Relaxed structures: I4/mmm Sr2TiO4(001) on F-43m GaAs(100)

2 cells of Sr2TiO4(001) on 2 of GaAs(100), with [110] along [001]; the film is strained by +2.9% and +2.9% in the plane and −1.6% along its normal. The learned potential PET-MAD placed the film on the substrate, for up to three pairs of terminations. DFT then relaxed up to 6 Å on each side of the interface, with the rest of the substrate held and the rest of the film rigid, and the same atoms of each slab alone.

The interface (16 As, 16 Ga, 24 O, 12 Sr and 6 Ti atoms), relaxed in r2SCAN+rVV10:
74
Lattice="3.9949 3.9949 0 -3.9949 3.9949 0 0 0 53.76" pbc="T T F"
Ga -3.994 3.994 7.375
As -0.006 2.286 7.469
As -0.003 5.702 7.469
Ga 1.994 1.995 8.977
Ga 1.993 5.991 8.976
As -2 3.992 10.425
As 1.999 3.991 10.423
Ga 0 0 11.832
Ga 0 3.995 11.832
As 0 1.998 13.244
As 0 5.992 13.244
Ga -1.998 1.998 14.657
Ga 1.998 1.998 14.657
As -1.998 3.995 16.069
As 1.997 3.995 16.069
Ga 0 0 17.482
Ga 0 3.995 17.482
As 0 1.998 18.894
As 0 5.992 18.894
Ga -1.998 1.998 20.306
Ga 1.998 1.998 20.306
As -1.998 3.995 21.719
As 1.997 3.995 21.719
Ga 0 0.016 23.136
Ga 0 3.991 23.125
As 0 5.992 24.52
As 0.001 2.011 24.553
Ga -1.974 5.97 25.951
Ga 1.976 5.969 25.95
As -2.243 3.991 27.428
As 2.245 3.992 27.428
Ga 0.001 3.811 28.156
O 0.007 3.522 30.017
Sr -1.991 5.661 30.26
Sr 1.969 5.663 30.26
O -0.002 7.235 30.288
O -0.003 1.518 31.988
O -1.967 3.534 32.083
O 1.973 3.533 32.099
Ti -0.024 7.592 32.06
Ti -0.019 3.591 32.172
O -0.003 5.445 32.177
Sr -2.029 5.553 33.862
Sr 1.994 5.569 33.863
O -0.008 3.397 34.049
O 0.021 7.492 34.061
O -2.004 5.513 36.308
O 1.991 5.513 36.308
Sr -0.007 3.514 36.488
Sr -0.007 7.509 36.488
O -0.007 1.516 38.268
O -2.004 3.514 38.267
O 1.991 3.514 38.267
Ti -2.004 5.512 38.267
O -0.007 5.511 38.268
Ti 1.991 5.512 38.267
Sr -0.006 3.514 40.047
Sr -0.006 7.509 40.047
O -2.004 5.512 40.227
O 1.991 5.512 40.227
O -0.072 3.491 42.496
O -0.072 7.486 42.496
Sr -1.957 5.533 42.667
Sr 2.038 5.533 42.667
O 0.001 1.505 44.461
O -2.039 3.518 44.46
O 1.956 3.518 44.46
Ti 0.064 3.551 44.472
O 0.001 5.5 44.461
Ti 0.064 7.546 44.472
Sr -1.899 5.554 46.189
Sr 2.096 5.554 46.189
O -0.111 3.479 46.374
O -0.111 7.474 46.374

The strained slab of I4/mmm Sr2TiO4(001) alone (24 O, 12 Sr and 6 Ti atoms), relaxed in r2SCAN+rVV10:
42
Lattice="3.9949 3.9949 0 -3.9949 3.9949 0 0 0 30.24" pbc="T T F"
O 0.145 3.506 7.021
O -0.017 7.657 7.021
Sr 1.967 5.41 7.211
Sr -2.113 5.497 7.211
O -1.978 3.514 8.877
Ti -0.061 3.47 8.923
O -0.012 5.54 8.88
Ti -0.058 7.461 8.923
O -0.007 1.549 8.985
O 2.021 3.518 8.988
Sr -2.019 5.465 10.73
Sr 1.94 5.504 10.731
O -0.007 3.612 10.896
O 0.095 7.513 10.896
O -1.999 5.518 13.159
O 1.996 5.518 13.159
Sr -0.002 3.519 13.34
Sr -0.002 7.514 13.34
O -0.002 1.522 15.119
O -1.999 3.52 15.119
O 1.996 3.52 15.119
Ti -1.999 5.517 15.119
O -0.002 5.517 15.119
Ti 1.996 5.517 15.119
Sr -0.002 3.519 16.899
Sr -0.002 7.514 16.899
O -1.999 5.518 17.078
O 1.996 5.518 17.078
O -0.067 3.497 19.347
O -0.067 7.492 19.347
Sr -1.952 5.539 19.519
Sr 2.043 5.539 19.519
O 0.006 1.51 21.313
O -2.034 3.523 21.311
O 1.961 3.523 21.311
Ti 0.069 3.557 21.324
O 0.006 5.505 21.313
Ti 0.069 7.552 21.324
Sr -1.894 5.559 23.04
Sr 2.101 5.559 23.04
O -0.106 3.485 23.225
O -0.106 7.48 23.225

The interface (16 As, 16 Ga, 24 O, 12 Sr and 6 Ti atoms), relaxed in r2SCAN+rVV10:
74
Lattice="3.9949 3.9949 0 -3.9949 3.9949 0 0 0 56" pbc="T T F"
As 0.002 5.972 7.09
Ga -1.498 5.989 8.875
Ga 1.494 5.989 8.882
As -1.999 3.994 10.201
As 1.998 3.991 10.203
Ga 0 0.022 11.635
Ga -0.001 3.974 11.634
As 0 1.998 13.049
As 0 5.992 13.049
Ga -1.998 1.998 14.462
Ga 1.998 1.998 14.462
As -1.998 3.995 15.874
As 1.997 3.995 15.874
Ga 0 0 17.287
Ga 0 3.995 17.287
As 0 1.998 18.699
As 0 5.992 18.699
Ga -1.998 1.998 20.112
Ga 1.998 1.998 20.112
As -1.998 3.995 21.524
As 1.997 3.995 21.524
Ga 0 0 22.936
Ga 0 3.995 22.936
As -0.001 5.994 24.342
As -0.003 2.002 24.357
Ga -1.983 6.002 25.764
Ga 1.978 6.001 25.768
As -2.016 4.011 27.197
As 2.012 4.006 27.198
Ga -0.003 3.545 28.503
Ga -0.002 0.579 28.554
As -0.016 2.115 30.346
O -0.001 3.993 32.655
O 0.072 7.703 32.666
Sr -1.941 5.734 32.831
Sr 1.874 5.773 32.828
O 0.002 1.83 34.477
Ti -0.039 3.747 34.574
O -1.976 3.801 34.603
O 2.013 3.805 34.552
Ti -0.042 7.756 34.563
O -0.004 5.824 34.668
Sr -2.054 5.782 36.363
Sr 2.005 5.762 36.364
O 0.054 3.758 36.534
O 0.007 7.926 36.537
O -1.998 5.805 38.795
O 1.997 5.805 38.795
Sr -0.001 3.807 38.975
Sr -0.001 7.801 38.975
O -0.001 1.809 40.755
O -1.999 3.807 40.754
O 1.996 3.807 40.754
Ti -1.998 5.804 40.755
O -0.001 5.804 40.755
Ti 1.997 5.804 40.755
Sr -0.001 3.807 42.534
Sr -0.001 7.801 42.534
O -1.998 5.805 42.714
O 1.997 5.805 42.714
O -0.067 3.784 44.983
O -0.067 7.779 44.983
Sr -1.951 5.826 45.154
Sr 2.044 5.826 45.154
O 0.007 1.798 46.948
O -2.033 3.81 46.947
O 1.962 3.81 46.947
O 0.007 5.792 46.948
Ti 0.07 3.844 46.959
Ti 0.07 7.839 46.959
Sr -1.893 5.846 48.676
Sr 2.102 5.846 48.676
O -0.105 3.772 48.861
O -0.105 7.767 48.861
